Relaxed structures from a DFT study of these cases:
- a Ga vacancy with added H near the interface of amorphous HfO2 on amorphous InGa3Zn2O8
- a Ga vacancy near the interface of amorphous HfO2 on amorphous InGa3Zn2O8

They can include metastable forms and reference structures, such as a clean host or a free molecule. Learned potentials proposed many of the starting structures, and made any amorphous part.

A periodic cell (Ga29HHf40In10O160Zn20, net moment 2 μB), relaxed in r2SCAN:
260
Lattice="11 0 0 0 11 0 0 0 25.96" pbc="T T T"
Ga 0.858 4.834 0.185
O 0.614 1.319 0.372
Ga 1.805 9.341 0.544
O 4.504 5.726 0.722
O 4.291 10.975 0.663
O 0.538 8.026 0.799
O 10.259 5.818 0.94
O 3.446 8.444 0.903
Zn 4.761 1.879 0.987
In 9.72 2.429 1.087
O 7.672 9.954 1.315
Zn 7.265 0.841 1.723
O 1.821 5.494 1.673
O 7.168 5.848 1.697
Zn 7.069 7.955 1.777
In 9.766 9.809 1.816
O 1.02 10.347 1.922
Ga 1.383 1.28 2.123
Zn 5.704 4.564 2.084
Ga 4.496 9.76 2.095
O 3.141 2.013 2.171
O 6.204 2.606 2.15
Ga 0.488 6.755 2.261
O 9.021 7.772 2.317
O 0.574 3.022 2.378
In 3.451 6.761 2.446
O 9.316 0.851 2.468
Ga 8.877 5.585 2.524
O 8.872 3.701 2.553
Zn 2.618 3.83 2.688
O 5.226 8.063 2.846
O 5.753 0.046 3.009
O 1.684 7.835 3.156
O 4.227 4.901 3.367
O 3.318 10.141 3.465
Zn 7.545 2.835 3.64
O 10.567 5.776 3.551
Zn 4.021 0.986 3.695
Ga 1.471 9.644 3.721
Ga 0.153 4.053 3.89
O 1.15 0.737 4.049
O 10.292 9.629 3.96
O 8.141 6.033 4.271
In 10.061 0.773 4.504
O 1.891 4.269 4.546
In 9.039 7.935 4.473
Ga 6.728 10.653 4.503
Ga 5.442 7.863 4.702
O 7.084 8.882 4.689
O 7.996 0.993 4.939
O 3.474 6.919 4.864
O 10.243 2.932 5.03
O 6.594 3.548 5.112
Ga 3.442 5.069 5.148
O 3.651 1.919 5.274
Ga 7.223 5.179 5.575
O 1.603 9.336 5.591
O 5.886 6.418 5.718
O 5.879 0.247 6.025
In 1.868 1.171 6.015
Zn 5.025 2.889 6.128
Ga 2.759 8.05 6.116
O 4.579 8.708 6.33
O 9.695 7.896 6.422
O 10.782 0.291 6.552
Zn 10.994 9.277 6.707
Ga 7.46 1.163 6.795
Ga 10.439 3.376 6.803
O 4.038 4.511 6.811
Ga 4.731 10.384 7.131
O 10.587 5.125 7.211
O 1.027 2.572 7.336
O 7.97 5.173 7.282
O 3.019 -0.001 7.412
Zn 5.666 7.252 7.395
O 9.053 2.305 7.556
O 6.248 2.368 7.562
Ga 9.179 6.581 7.628
O 2.051 7.465 7.7
O 8.297 10.741 7.758
Ga 9.906 0.618 8.215
Zn 0.863 5.942 8.326
O 7.39 7.624 8.256
Ga 4.209 4.681 8.714
O 0.369 9.795 8.678
O 5.752 10.397 8.662
In 7.693 3.648 8.759
Ga 7.478 9.408 8.822
O 4.563 6.7 8.864
Ga 2.166 10.293 8.899
Zn 1.793 2.562 9.008
O 3.802 2.837 9.15
O 10.274 6.924 9.088
Zn 5.452 1.655 9.188
Ga 2.886 7.399 9.414
O 5.97 4.65 9.476
O 2.429 5.436 9.516
O 3.478 9.191 9.584
O 7.223 1.909 9.845
O 1.974 0.717 10
O 9.922 1.016 10.044
Ga 10.711 8.512 9.959
In 6.359 6.635 10.147
O 8.958 9.246 10.099
H 9.577 4.906 10.348
O 9.049 4.086 10.421
O 6.486 8.825 10.483
Ga 4.931 9.935 10.545
O 1.408 7.806 10.589
O 4.879 0.782 10.771
O 1.331 3.08 10.795
Ga 8.316 1.173 11.037
Zn 0.461 0.327 11.095
In 3.279 2.031 11.256
Ga 1.916 4.882 11.293
O 8.042 6.248 11.372
Ga 7.976 9.082 11.653
O 3.553 4.062 11.754
O 0.148 5.172 11.75
O 5.069 6.704 11.827
O 0.03 9.526 11.822
In 10.498 3.112 12.064
O 7.723 10.837 12.208
Zn 8.008 4.498 12.348
O 4.714 9.518 12.34
O 8.42 2.264 12.522
Ga 4.824 5.063 12.514
Ga 1.162 8.047 12.468
O 0.068 1.201 12.803
O 2.155 6.355 12.841
O 2.946 0.948 12.97
O 6.3 4.175 13.107
O 7.704 7.995 13.062
Zn 5.743 8.051 13.1
Zn 10.343 10.371 13.431
O 10.685 7.434 13.475
Zn 3.554 10.2 13.617
O 1.093 3.519 13.667
O 9.479 4.432 13.695
Hf 0.296 5.499 13.806
O 2.191 8.689 13.979
Hf 7.462 0.973 14.068
Hf 1.62 1.712 14.241
O 4.277 5.292 14.348
Zn 9.024 7.52 14.477
Hf 3.192 6.97 14.663
O 8.89 10.731 14.698
O 5.785 2.074 14.769
O 4.982 8.002 14.872
O 0.487 10.725 14.994
Hf 5.626 4.05 15.112
O 6.129 10.656 15.242
O 8.589 2.212 15.316
O 1.684 5.75 15.344
O 3.144 2.512 15.514
O 3.225 10.694 15.484
O 10.082 5.969 15.613
O 7.234 5.114 15.656
Hf 9.072 4.195 15.803
O 0.597 1.93 15.997
O 8.012 8.03 16.015
Hf 9.943 0.827 16.132
Hf 4.634 0.989 16.129
Hf 1.578 9.473 16.158
Hf 6.182 8.901 16.381
O 2.775 7.766 16.565
O 0.018 8.116 16.703
O 10.948 4.072 16.972
Hf 0.665 6.189 17.039
O 5.369 3.974 17.111
Hf 1.891 2.988 17.188
O 5.506 7.204 17.514
O 10.098 10.376 17.515
O 5.979 1.219 17.628
O 8.431 4.263 17.71
Hf 9.139 8.488 17.715
Hf 6.809 5.606 17.837
O 3.51 1.847 17.907
O 9.524 1.81 17.907
O 4.919 9.747 17.854
O 7.476 9.668 17.912
O 2.103 10.169 17.881
O 2.167 4.855 17.996
Hf 3.708 8.085 18.421
O 8.239 6.845 18.623
O 1.07 1.886 18.693
Hf 5.283 2.825 18.846
Hf 10.084 3.631 18.874
O 10.749 5.753 18.866
O 1.677 7.53 18.966
Hf 6.409 10.933 19.222
Hf 10.058 0.41 19.287
Hf 2.665 0.518 19.345
O 6.088 4.747 19.477
O 10.138 8.432 19.524
O 3.86 6.451 19.655
O 6.928 2.079 19.817
Hf 1.787 5.641 19.905
O 4.635 0.929 20.003
O 3.267 9.424 20.07
O 8.348 10.796 20.124
O 8.858 4.517 20.227
O 0.773 10.784 20.186
O 4.16 3.436 20.44
O 0.708 3.952 20.352
Hf 9.468 6.488 20.419
O 9.845 2.086 20.476
Hf 0.969 8.768 20.494
O 6.131 9.727 20.923
O 2.366 1.594 21.172
Hf 4.742 5.315 21.191
O 0.408 6.795 21.242
Hf 7.638 3.254 21.284
O 8.052 7.667 21.293
Hf 0.563 2.314 21.519
O 2.662 5.601 21.733
Hf 8.096 9.609 21.808
Hf 4.363 9.037 21.861
O 10.251 9.471 21.918
Hf 4.212 2.006 22.02
O 6.642 4.885 21.999
O 5.295 7.172 22.013
O 2.279 8.435 22.134
O 9.15 5.697 22.44
O 6.229 2.135 22.502
O 4.226 10.952 22.522
O 8.701 2.809 22.949
O 4.236 3.97 22.906
Hf 7.245 6.657 22.933
O 0.473 3.474 23.131
Hf 1.626 6.756 23.069
O 0.418 0.929 23.221
O 7.209 8.686 23.486
O 8.659 10.753 23.487
Hf 10.649 10.149 23.729
Hf 9.647 4.384 23.878
O 0.308 8.195 23.945
O 3.169 1.705 24.028
O 4.274 8.91 24.008
Hf 7.102 2.19 24.403
O 3.097 6.352 24.394
O 0.314 5.783 24.508
O 5.793 5.952 24.459
Hf 3.919 10.848 24.558
O 6.062 0.298 24.677
Hf 1.259 2.166 24.66
O 8.488 6.528 24.708
Hf 4.134 4.47 24.796
O 1.919 10.282 24.947
O 8.026 3.91 25.073
Hf 7.487 9.95 25.148
Hf 4.633 7.443 25.348
O 5.418 2.99 25.403
Hf 10.186 7.348 25.387
O 10.666 3.484 25.522
O 2.322 3.809 25.474
O 9.593 9.402 25.506
Zn 7.193 5.47 25.801
O 8.196 1.26 25.884
O 6.29 8.37 25.952

A periodic cell (Ga29HHf40In10O160Zn20, charge -2), relaxed in r2SCAN:
260
Lattice="11 0 0 0 11 0 0 0 25.96" pbc="T T T"
O 6.303 8.408 0.017
Ga 0.846 4.852 0.192
O 0.604 1.321 0.359
O 4.405 5.845 0.631
Ga 1.804 9.342 0.555
O 4.333 0.015 0.663
O 0.552 8.012 0.799
O 10.258 5.832 0.948
O 3.463 8.503 0.888
Zn 4.813 1.926 1.037
In 9.7 2.433 1.085
O 7.682 9.987 1.339
O 1.816 5.484 1.674
Zn 7.276 0.84 1.792
O 7.098 5.778 1.798
Zn 7.036 7.943 1.803
In 9.759 9.825 1.833
O 1.001 10.353 1.921
Ga 1.373 1.282 2.129
Ga 4.503 9.774 2.095
O 3.137 2.012 2.154
O 6.303 2.499 2.219
Ga 0.519 6.752 2.273
O 8.975 7.766 2.299
O 0.552 3.013 2.366
In 3.498 6.738 2.401
O 9.329 0.88 2.512
Ga 8.871 5.629 2.539
O 8.92 3.736 2.57
Zn 2.581 3.816 2.663
Zn 5.98 4.381 2.744
O 5.226 8.062 2.856
O 5.737 0.002 3.058
O 1.734 7.843 3.113
O 4.186 4.871 3.346
O 3.3 10.168 3.434
O 10.569 5.806 3.552
Zn 4.03 0.992 3.695
Ga 1.489 9.639 3.714
Zn 7.862 2.712 3.826
Ga 0.075 4.043 3.876
O 10.295 9.616 3.937
O 1.165 0.758 4.06
O 8.155 6.058 4.298
O 1.823 4.231 4.506
In 9.032 7.95 4.483
In 10.096 0.729 4.57
Ga 6.713 10.665 4.564
Ga 5.448 7.865 4.719
O 7.092 8.895 4.685
O 6.504 3.741 4.777
O 3.479 6.893 4.833
O 8.011 0.995 4.978
O 10.11 2.95 5.015
Ga 3.353 5.051 5.105
O 3.681 1.987 5.233
Ga 7.23 5.203 5.613
O 1.591 9.283 5.552
O 5.929 6.471 5.784
In 1.91 1.263 6.027
O 5.897 0.258 6.084
Zn 5.078 2.955 6.086
Ga 2.768 8.026 6.088
O 4.556 8.723 6.266
O 9.679 7.926 6.422
O 10.842 0.261 6.554
O 3.989 4.544 6.733
Zn 0.038 9.238 6.727
Ga 10.34 3.402 6.83
Ga 7.498 1.179 6.91
O 10.631 5.179 7.05
O 8.062 5.069 7.249
Ga 4.739 10.367 7.152
O 0.982 2.638 7.286
O 6.328 2.48 7.442
O 3.02 10.995 7.371
O 9.085 2.204 7.548
Zn 5.647 7.313 7.459
Ga 9.188 6.562 7.598
O 2.033 7.468 7.665
O 8.313 10.691 7.809
Ga 9.94 0.569 8.228
Zn 0.856 5.908 8.278
O 7.448 7.512 8.259
Ga 4.08 4.717 8.637
O 5.774 10.042 8.603
O 0.356 9.795 8.666
Ga 7.516 9.287 8.831
O 4.526 6.771 8.9
Ga 2.151 10.357 8.883
Zn 1.613 2.669 9.019
O 3.627 2.915 9.036
In 7.796 3.849 9.035
O 10.309 6.922 9.028
Zn 5.415 1.955 9.102
O 5.806 4.602 9.268
Ga 2.838 7.445 9.397
O 2.376 5.486 9.513
O 3.398 9.228 9.598
O 7.213 2.041 9.848
O 9.836 3.729 9.839
O 1.87 0.785 9.939
Ga 10.71 8.493 9.931
O 9.909 0.9 10.077
H 9.952 4.668 10.078
O 8.969 9.172 10.149
In 6.361 6.5 10.164
O 4.807 0.748 10.477
O 6.508 8.715 10.53
Ga 4.95 9.914 10.495
O 1.366 7.827 10.6
O 7.909 5.282 10.767
O 1.396 3.104 10.86
Ga 8.287 1.195 10.958
In 3.328 2.045 11.095
Zn 0.481 0.354 11.154
Ga 1.944 4.917 11.33
O 3.597 4.076 11.721
O 0.138 5.209 11.745
Ga 7.941 9.133 11.689
In 10.522 3.125 11.93
O 5.233 6.584 11.926
O 0.058 9.579 11.875
O 7.628 10.91 12.157
O 4.673 9.484 12.292
Zn 7.874 4.326 12.403
O 8.482 2.293 12.457
Ga 1.158 8.09 12.474
Ga 4.879 4.966 12.586
O 2.162 6.399 12.807
O 3.044 1.077 12.898
O 0.159 1.259 12.894
Zn 5.746 8.076 13.084
O 7.727 8.065 13.106
O 6.207 3.919 13.291
Zn 10.346 10.435 13.438
O 10.693 7.469 13.491
Zn 3.519 10.273 13.51
O 1.15 3.645 13.63
O 9.403 4.477 13.687
Hf 0.216 5.514 13.774
Hf 7.444 1.053 14.016
O 2.198 8.723 13.995
Hf 1.797 1.91 14.186
O 4.22 5.267 14.357
Zn 9.045 7.623 14.472
Hf 3.164 6.955 14.627
O 8.82 10.81 14.642
O 5.769 1.926 14.947
O 4.974 7.928 14.876
O 0.258 10.502 15.13
Hf 5.311 3.861 15.25
O 6.142 10.533 15.209
O 8.601 2.25 15.283
O 1.618 5.79 15.301
O 3.038 10.892 15.359
O 3.239 2.787 15.525
O 10.011 5.972 15.631
O 7.034 5.008 15.732
Hf 8.912 4.247 15.757
O 0.717 1.836 15.92
Hf 9.949 0.846 16.085
O 8.048 8.025 16.051
Hf 1.585 9.458 16.125
Hf 4.721 0.652 16.244
Hf 6.175 8.794 16.327
O 2.736 7.721 16.561
O 10.988 8.116 16.787
O 10.942 4.032 16.938
Hf 0.606 6.176 16.996
Hf 1.892 2.981 17.185
O 5.27 4.01 17.259
O 4.728 9.8 17.453
O 9.914 10.414 17.535
O 5.489 7.221 17.586
O 6.024 1.186 17.717
O 8.42 4.296 17.727
Hf 9.086 8.502 17.771
O 3.5 1.801 17.908
O 9.557 1.855 17.872
Hf 6.759 5.567 17.877
O 2.084 10.159 17.876
O 2.139 4.854 17.976
O 7.333 9.594 18.023
Hf 3.678 8.099 18.388
O 1.049 1.833 18.685
O 8.2 6.832 18.665
Hf 10.083 3.658 18.844
Hf 5.264 2.788 18.9
O 10.744 5.767 18.861
O 1.694 7.571 19.021
Hf 10.149 0.477 19.247
Hf 6.545 0.01 19.344
Hf 2.688 0.497 19.35
O 6.142 4.689 19.569
O 3.857 6.42 19.631
O 10.106 8.421 19.567
O 6.971 2.085 19.863
Hf 1.791 5.66 19.88
O 4.667 0.941 20.026
O 3.438 9.451 20.01
O 8.88 4.52 20.247
O 0.81 10.757 20.187
O 8.453 10.824 20.162
O 0.734 3.957 20.321
Hf 9.445 6.488 20.427
O 9.874 2.11 20.471
O 4.146 3.449 20.473
Hf 0.907 8.759 20.523
O 6.206 9.802 21.011
O 2.365 1.608 21.161
Hf 4.72 5.342 21.22
Hf 7.609 3.33 21.304
O 0.385 6.783 21.257
O 8.064 7.689 21.33
Hf 0.57 2.361 21.521
O 2.648 5.613 21.72
Hf 4.392 9.079 21.858
Hf 8.166 9.624 21.852
O 5.3 7.213 22.017
O 10.304 9.471 21.964
Hf 4.189 2.044 22.062
O 6.617 4.928 22.058
O 2.292 8.452 22.09
O 6.206 2.177 22.518
O 9.127 5.711 22.461
O 4.209 10.99 22.53
O 4.217 4.013 22.942
O 8.663 2.864 22.972
Hf 7.259 6.679 22.98
O 0.445 3.507 23.138
Hf 1.623 6.776 23.061
O 0.437 0.954 23.222
O 7.28 8.7 23.54
O 8.714 10.77 23.516
Hf 10.703 10.17 23.777
Hf 9.61 4.421 23.93
O 3.155 1.726 24.04
O 0.323 8.204 23.971
O 4.277 8.961 23.994
O 3.115 6.403 24.33
Hf 7.085 2.21 24.42
O 0.309 5.8 24.515
O 5.82 5.981 24.482
Hf 3.921 10.876 24.576
O 6.07 0.315 24.653
Hf 1.246 2.2 24.663
O 8.491 6.455 24.761
Hf 4.129 4.524 24.85
O 1.905 10.287 24.951
O 8.028 3.891 25.157
Hf 7.511 10.004 25.184
Hf 4.647 7.484 25.336
O 5.413 3.021 25.42
Hf 10.176 7.356 25.407
O 10.661 3.497 25.533
O 2.313 3.84 25.473
O 9.615 9.414 25.539
O 8.204 1.236 25.867
Zn 7.113 5.41 25.901

A periodic cell (Ga29HHf40In10O160Zn20, charge +2), relaxed in r2SCAN:
260
Lattice="11 0 0 0 11 0 0 0 25.96" pbc="T T T"
O 6.324 8.399 0.007
Ga 0.878 4.846 0.195
O 0.602 1.314 0.357
Ga 1.819 9.341 0.544
O 4.304 10.991 0.649
O 4.523 5.74 0.731
O 0.548 8.035 0.82
O 3.464 8.459 0.898
Zn 4.759 1.898 0.974
O 10.274 5.831 0.954
In 9.713 2.444 1.071
O 7.673 9.968 1.334
Zn 7.254 0.855 1.718
O 1.839 5.508 1.681
O 7.18 5.868 1.681
Zn 7.095 7.961 1.767
In 9.802 9.822 1.811
O 1.045 10.363 1.918
Ga 1.385 1.296 2.105
O 6.224 2.618 2.142
Zn 5.714 4.581 2.087
Ga 4.507 9.774 2.079
O 3.145 2.028 2.154
Ga 0.519 6.768 2.276
O 9.012 7.804 2.299
O 0.57 3.036 2.359
In 3.473 6.777 2.448
O 9.312 0.859 2.452
O 8.881 3.722 2.547
Ga 8.897 5.609 2.502
Zn 2.623 3.84 2.678
O 5.245 8.084 2.838
O 5.771 0.073 2.976
O 1.71 7.863 3.157
O 4.232 4.904 3.363
O 3.347 10.162 3.464
Zn 7.567 2.845 3.647
O 10.575 5.805 3.559
Zn 4.031 1.008 3.679
Ga 1.497 9.672 3.716
Ga 0.144 4.066 3.87
O 1.159 0.763 4.035
O 10.303 9.64 3.953
O 8.133 6.082 4.22
In 10.07 0.792 4.489
O 1.881 4.261 4.533
In 9.054 7.955 4.477
Ga 6.737 10.659 4.47
Ga 5.448 7.897 4.696
O 7.101 8.897 4.675
O 3.468 6.926 4.849
O 8 1.006 4.912
O 10.22 2.963 5.015
O 6.587 3.587 5.085
Ga 3.421 5.082 5.128
O 3.659 1.955 5.247
Ga 7.213 5.229 5.51
O 1.615 9.371 5.584
O 5.889 6.461 5.719
O 5.883 0.227 5.994
In 1.873 1.22 6
Zn 5.024 2.932 6.099
Ga 2.748 8.06 6.092
O 4.564 8.716 6.316
O 9.697 7.917 6.442
O 10.782 0.317 6.526
Zn 10.999 9.308 6.681
Ga 7.467 1.125 6.76
Ga 10.415 3.405 6.787
O 4.016 4.545 6.789
Ga 4.73 10.387 7.114
O 7.999 5.209 7.185
O 0.996 2.595 7.323
O 10.58 5.144 7.258
O 3.036 0.06 7.398
Zn 5.633 7.262 7.402
O 6.234 2.32 7.507
O 9.041 2.316 7.541
Ga 9.202 6.587 7.644
O 2.015 7.495 7.677
O 8.311 10.757 7.779
Ga 9.934 0.633 8.206
Zn 0.856 5.98 8.338
O 7.401 7.59 8.297
In 7.587 3.676 8.559
O 5.772 10.331 8.631
Ga 4.142 4.727 8.686
O 0.35 9.889 8.671
Ga 7.472 9.4 8.818
O 4.536 6.777 8.9
Ga 2.16 10.399 8.885
Zn 1.745 2.673 9
Zn 5.445 1.636 9.136
O 3.754 2.89 9.105
O 10.259 6.978 9.149
O 5.921 4.7 9.307
Ga 2.85 7.472 9.382
O 2.402 5.501 9.536
O 3.429 9.256 9.563
O 7.157 2.123 9.904
O 1.936 0.819 9.989
O 9.921 1.092 10.045
Ga 10.7 8.616 9.953
In 6.409 6.598 10.079
O 8.934 9.325 10.12
O 8.823 4.405 10.239
O 6.478 8.789 10.501
O 1.378 7.859 10.58
Ga 4.91 9.908 10.554
O 4.867 0.749 10.687
O 1.286 3.206 10.793
Ga 8.283 1.25 10.965
O 8.109 5.293 11.033
H 10.528 5.789 10.991
Zn 0.468 0.401 11.124
In 3.342 2.083 11.145
Ga 1.969 4.946 11.345
O 0.032 5.278 11.646
O 3.614 4.104 11.685
Ga 7.923 9.229 11.67
O 0.04 9.597 11.818
O 5.506 6.505 11.923
In 10.557 3.08 12.098
O 7.567 10.985 12.155
O 4.606 9.394 12.313
O 8.585 2.311 12.438
Ga 1.18 8.112 12.45
Ga 4.923 4.942 12.57
Zn 7.876 4.177 12.7
O 2.115 6.355 12.77
O 3.1 1.112 12.931
O 0.252 1.225 12.913
O 7.763 8.106 13.045
Zn 5.79 8.052 13.101
O 6.15 3.776 13.264
O 10.68 7.464 13.419
Zn 10.398 10.444 13.441
O 1.173 3.725 13.453
Zn 3.526 10.285 13.543
O 9.516 4.4 13.713
Hf 0.225 5.573 13.87
O 2.205 8.691 13.969
Hf 7.373 0.945 14.107
Hf 1.87 2 14.197
O 4.28 5.299 14.31
Zn 9.069 7.716 14.455
Hf 3.192 6.958 14.637
O 8.844 10.767 14.624
O 4.992 7.931 14.86
O 5.715 1.897 15.022
O 0.261 10.46 15.146
O 6.196 10.505 15.194
O 8.573 2.208 15.284
Hf 5.288 3.839 15.281
O 1.647 5.768 15.308
O 3.027 10.928 15.344
O 3.186 2.939 15.494
O 10.058 5.943 15.62
O 7.073 4.936 15.703
Hf 8.955 4.188 15.822
O 0.723 1.864 15.856
O 8.086 8.003 16.038
Hf 9.97 0.824 16.075
Hf 1.591 9.439 16.145
Hf 4.729 0.575 16.314
Hf 6.213 8.744 16.349
O 2.759 7.697 16.547
O 0.016 8.094 16.786
O 10.974 4.026 16.955
Hf 0.657 6.17 17.05
Hf 1.897 2.984 17.201
O 5.278 4.006 17.268
O 4.737 9.758 17.414
O 9.926 10.395 17.525
O 5.514 7.185 17.564
O 6.059 1.152 17.729
O 8.442 4.269 17.746
O 3.53 1.758 17.847
Hf 9.111 8.482 17.784
O 9.603 1.849 17.851
Hf 6.786 5.54 17.888
O 2.103 10.142 17.875
O 2.17 4.846 17.988
O 7.343 9.558 18.018
Hf 3.694 8.053 18.403
O 1.082 1.806 18.67
O 8.222 6.809 18.659
Hf 5.291 2.763 18.902
Hf 10.118 3.634 18.875
O 10.768 5.742 18.873
O 1.713 7.529 19.005
Hf 10.187 0.461 19.232
Hf 2.709 0.479 19.346
Hf 6.587 10.994 19.359
O 6.174 4.662 19.573
O 3.885 6.394 19.63
O 10.138 8.393 19.565
O 6.997 2.064 19.866
Hf 1.821 5.629 19.914
O 4.683 0.927 20.017
O 3.478 9.417 19.991
O 8.494 10.8 20.148
O 8.905 4.5 20.249
O 0.839 10.73 20.178
O 0.769 3.925 20.324
Hf 9.474 6.468 20.435
O 9.906 2.088 20.459
O 4.155 3.429 20.453
Hf 0.93 8.737 20.53
O 6.237 9.791 21.009
O 2.382 1.579 21.152
Hf 4.758 5.312 21.214
Hf 7.636 3.311 21.302
O 0.422 6.758 21.271
O 8.094 7.678 21.322
Hf 0.591 2.324 21.533
O 2.695 5.61 21.744
Hf 4.426 9.047 21.847
Hf 8.199 9.616 21.845
Hf 4.206 2.009 22.041
O 5.333 7.188 21.996
O 10.336 9.451 21.967
O 6.641 4.904 22.066
O 2.329 8.434 22.086
O 9.15 5.688 22.447
O 6.222 2.158 22.511
O 4.226 10.955 22.518
O 4.237 3.98 22.92
Hf 7.277 6.674 22.948
O 8.697 2.831 22.959
O 0.482 3.493 23.138
Hf 1.66 6.77 23.078
O 0.46 0.945 23.225
O 7.281 8.699 23.519
O 8.732 10.768 23.512
Hf 10.732 10.161 23.778
Hf 9.658 4.394 23.898
O 3.181 1.71 24.032
O 0.37 8.201 23.981
O 4.31 8.912 24.005
Hf 7.097 2.195 24.395
O 3.126 6.367 24.408
O 0.34 5.792 24.518
O 5.817 5.973 24.474
Hf 3.93 10.848 24.549
O 6.077 0.302 24.654
Hf 1.272 2.19 24.665
O 8.524 6.493 24.719
Hf 4.147 4.488 24.809
O 1.918 10.277 24.939
O 8.067 3.871 25.132
Hf 7.526 9.985 25.142
O 5.433 3.004 25.402
Hf 10.21 7.349 25.397
Hf 4.66 7.457 25.353
O 10.691 3.498 25.532
O 2.345 3.819 25.491
O 9.627 9.411 25.533
Zn 7.208 5.444 25.796
O 8.178 1.222 25.898
